Relaxed structures: amorphous Zn51Si30W19 oxide

A learned potential made each cell by melting and quenching, and DFT then relaxed it at 0 K.

A cell of the glass, with its volume free (O62Si11W7Zn19), relaxed in r2SCAN+rVV10:
99
Lattice="10.871 0 0 0 10.871 0 0 0 10.871" pbc="T T T"
O 8.251 10.727 0.019
O 5.722 6.111 0.207
O 9.877 3.207 0.397
Zn 1.629 6.265 0.57
O 1.625 2.726 0.695
O 10.63 6.261 0.732
W 9.497 7.643 0.78
O 4.49 3.463 0.916
O 3.163 7.486 0.937
Zn 0.891 10.604 0.895
O 10.409 9.122 0.954
Zn 4.412 6.116 1.535
Zn 6.11 2.588 1.639
W 7.702 0.214 1.678
O 5.946 0.531 1.743
W 2.906 3.449 1.719
O 2.589 9.952 1.803
Si 2.739 8.409 2.193
O 8.387 1.736 2.283
O 2.454 5.086 2.309
O 8.748 7.41 2.4
O 0.781 0.69 2.569
O 1.311 7.711 2.665
O 8.218 9.829 2.847
O 3.239 2.338 3.053
O 4.97 5.333 3.188
Zn 2.705 0.399 3.317
O 3.766 8.054 3.418
O 0.246 3.053 3.541
O 6.353 3.092 3.484
O 10.711 5.712 3.713
Si 0.188 1.429 3.844
Si 0.551 7.15 3.986
O 6.396 8.546 4.01
Zn 8.142 2.187 4.281
Zn 3.302 6.26 4.264
W 8.43 8.335 4.317
O 10.325 8.282 4.346
O 9.683 0.95 4.485
Si 10.532 4.264 4.453
O 4.045 10.44 4.463
W 5.262 4.1 4.587
O 8.974 3.931 4.781
W 4.929 8.969 4.949
O 1.405 1.089 4.95
O 3.478 4.424 5.005
O 8.15 6.834 5.168
O 1.647 6.92 5.166
O 8.391 9.503 5.613
O 6.196 5.195 5.669
O 5.242 2.663 5.804
O 0.549 4.34 5.829
O 4.285 7.353 5.785
O 7.54 1.398 6.048
Zn 8.049 4.719 6.307
Zn 9.204 0.284 6.354
Zn 2.35 3.977 6.484
O 5.621 9.481 6.501
Si 1.3 1.172 6.591
Si 6.369 2.107 6.907
Zn 0.259 5.993 6.858
O 10.652 1.575 6.971
Zn 5.634 6.586 6.966
Zn 2.501 7.501 6.969
O 2.442 2.201 7.097
O 1.642 10.585 7.187
O 0.467 7.798 7.393
O 9.54 5.088 7.469
O 6.931 3.496 7.57
O 2.513 5.543 7.707
Zn 10.212 3.255 7.846
O 5.569 1.193 7.997
O 3.337 8.843 8.03
O 9.703 9.952 8.098
O 7.125 6.947 8.245
Zn 5.031 10.172 8.308
Zn 3.734 1.947 8.538
Si 2.336 10.001 8.55
Si 10.676 8.732 8.554
O 4.743 6.332 8.737
O 4.303 3.779 8.843
Zn 8.924 6.136 8.905
Si 3.514 5.216 8.991
O 8.902 2.304 9.072
O 0.729 3.388 9.201
O 3.281 0.221 9.275
Zn 9.435 0.45 9.433
Zn 6.197 3.795 9.371
O 1.095 9.351 9.42
O 9.897 7.682 9.552
W 6.235 7.307 9.843
O 5.498 8.898 9.782
O 8.071 4.787 9.951
Si 8.522 3.267 10.349
O 0.223 0.953 10.416
O 2.825 5.229 10.433
Si 0.338 2.58 10.512
O 7.765 7.746 10.804
O 7.058 2.729 10.866

A cell of the glass, with its volume free (O62Si11W7Zn19), relaxed in r2SCAN+rVV10:
99
Lattice="11.1814 0 0 0 11.1814 0 0 0 11.1814" pbc="T T T"
Zn 6.843 2.046 0.021
O 9.96 5.152 0.044
Si 10.935 6.39 0.318
O 10.021 7.777 0.311
Si 9.285 3.754 0.395
O 2.273 3.706 0.511
O 4.183 9.089 0.466
O 7.329 6.652 0.597
Zn 6.359 4.897 0.696
O 4.358 5.442 0.73
O 1.852 10.639 0.678
O 5.259 2.947 0.94
Zn 3.802 10.951 1.006
O 10.467 11.092 0.961
O 7.994 1.118 1.224
O 0.633 5.973 1.581
O 7.82 9.23 1.642
W 9.776 1.38 1.913
O 5.342 0.537 1.957
Zn 1.88 2.669 2.002
O 9.222 3.389 1.983
Zn 1.794 9.219 1.974
W 7.542 7.528 2.12
Si 4.936 2.088 2.32
Zn 4.291 6.579 2.292
Zn 7.059 10.846 2.339
O 0.225 2.009 2.356
O 2.65 7.481 2.386
O 6.831 4.958 2.695
O 5.873 7.554 2.73
O 3.407 2.043 2.796
O 9.045 6.557 2.833
Si 1.216 6.853 2.828
O 0.349 8.248 2.932
O 2.879 10.451 3.041
Zn 8.748 4.711 3.383
O 9.222 0.936 3.531
O 5.854 2.725 3.557
O 4.34 5.039 3.623
Si 5.814 4.4 3.845
Zn 9.924 7.895 4.048
O 1.235 5.979 4.163
O 7.977 8.405 4.193
O 6.987 10.833 4.354
Zn 7.641 1.681 4.608
W 2.811 11.013 4.726
O 8.529 3.459 4.888
Zn 2.892 5.255 4.887
O 1.581 1.068 5.065
O 4.435 0.517 5.204
O 6.351 4.714 5.337
O 5.369 8.39 5.306
W 6.906 9.258 5.427
O 10.72 8.155 5.74
O 2.436 9.601 5.682
Zn 1.26 7.604 5.796
Si 7.859 4.505 5.998
O 8.751 5.829 5.992
O 6.584 1.725 6.268
O 2.914 3.91 6.257
O 2.794 6.751 6.314
Zn 1.8 2.497 6.36
Si 5.42 0.645 6.519
O 6.119 10.425 6.827
Zn 9.447 7.34 6.871
Zn 4.245 7.892 6.858
O 7.874 8.641 6.851
O 7.743 3.902 7.504
O 0.524 2.073 7.649
Zn 3.289 5.241 7.562
O 4.393 1.074 7.707
O 5.022 6.194 7.651
Zn 7.463 2.076 7.97
O 3.973 9.043 8.426
O 9.177 1.283 8.552
O 9.695 8.009 8.76
Zn 7.787 8.383 8.848
O 7.385 6.421 8.928
O 10.176 3.876 8.957
Zn 8.464 4.845 9.048
W 10.63 2.144 9.06
Si 5.792 6.078 9.053
Si 4.709 1.28 9.294
O 6.304 1.591 9.434
O 2.857 5.121 9.449
O 3.831 2.537 9.803
O 5.534 4.667 9.815
O 6.618 9.539 9.783
O 5.192 7.283 10.004
Si 10.684 8.182 10.007
W 4.879 9.106 9.977
O 0.641 1.013 10.068
O 0.562 6.899 10.141
O 0.149 9.646 10.076
O 4.366 11.148 10.178
W 3.684 4.21 10.711
O 7.826 3.822 10.871
Si 0.501 10.909 11.029
O 10.057 2.413 11.087

A cell of the glass, with its volume free (O62Si11W7Zn19), relaxed in r2SCAN+rVV10:
99
Lattice="11.0853 0 0 0 11.0853 0 0 0 11.0853" pbc="T T T"
O 1.844 4.449 0.206
O 1.423 9.704 0.429
Si 3.092 9.945 0.511
Zn 3.673 4.107 0.599
O 9.508 3.56 0.698
Zn 6.572 3.318 0.836
W 0.149 8.426 0.811
Zn 10.98 4.94 0.872
O 6.92 5.228 1.031
O 4.786 2.57 1.096
O 3.294 0.332 1.204
O 1.099 7.002 1.227
O 3.646 8.867 1.619
O 10.189 1.261 1.72
O 9.627 6.159 1.683
Si 4.229 1.353 2.005
Si 9.339 2.558 1.951
W 7.915 6.261 2.105
O 7.544 7.991 2.071
O 7.665 2.283 2.151
O 3.924 5.158 2.158
O 10.273 9.013 2.163
Zn 2.228 5.966 2.435
O 5.553 0.62 2.621
Zn 9.839 10.826 2.685
O 0.719 4.818 2.883
O 7.925 10.934 3.142
Si 6.987 1.147 3.193
Si 3.858 8.508 3.19
O 3.425 2.033 3.259
O 9.666 3.352 3.347
Zn 6.901 9.323 3.419
O 5.385 8.087 3.531
Zn 4.098 4.315 3.749
O 2.889 7.283 3.695
O 7.635 5.626 3.779
Si 0.054 3.792 3.892
O 0.926 2.43 4.115
O 3.34 9.725 4.159
O 10.795 10.596 4.327
O 6.771 1.925 4.611
Si 2.483 2.172 4.599
Zn 5.885 6.659 4.701
Zn 7.061 3.862 4.84
O 0.178 7.998 4.907
O 5.403 4.855 5.047
Zn 2.016 8.449 4.997
O 8.85 8.844 5.207
Si 10.381 9.328 5.234
O 3.028 3.557 5.251
O 10.841 4.404 5.412
O 6.557 9.951 5.365
O 2.373 0.864 5.509
Zn 0.366 0.783 5.705
O 9.497 1.775 5.848
Zn 10.805 6.369 5.83
Zn 3.751 10.524 5.875
Zn 6.423 0.722 6.231
O 6.9 7.403 6.152
Si 7.502 8.923 6.191
O 8.275 4.198 6.301
Zn 4.132 4.443 6.573
W 9.808 3.255 6.712
O 1.514 6.293 6.66
O 10.879 9.984 6.651
O 2.91 8.759 6.801
O 4.832 0.238 7.129
O 0.573 2.279 7.089
Zn 7.914 6.116 7.171
O 4.042 6.263 7.338
O 9.745 6.4 7.362
O 5.413 3.398 7.563
O 7.744 0.979 7.66
W 2.559 7.197 7.721
O 7.921 9.337 7.669
Si 0.197 9.871 8.248
O 1.242 0.029 8.384
O 9.58 3.212 8.455
O 0.853 8.384 8.472
W 1.589 1.909 8.712
O 1.899 3.862 8.659
O 6.953 5.613 8.727
Zn 4.561 10.94 8.948
Zn 10.466 6.971 8.993
W 8.058 10.888 8.952
O 3.267 1.578 9.137
W 5.967 4.179 9.081
O 9.93 10.151 9.057
O 2.303 6.402 9.412
O 6.465 10.512 9.625
Si 1.527 4.978 9.79
O 11.041 5.355 9.925
O 4.572 4.67 10.05
O 6.929 3.032 10.051
O 3.675 9.794 10.145
O 0.603 2.003 10.159
Zn 9.741 2.42 10.224
O 8.622 0.901 10.258
O 10.115 8.005 10.604
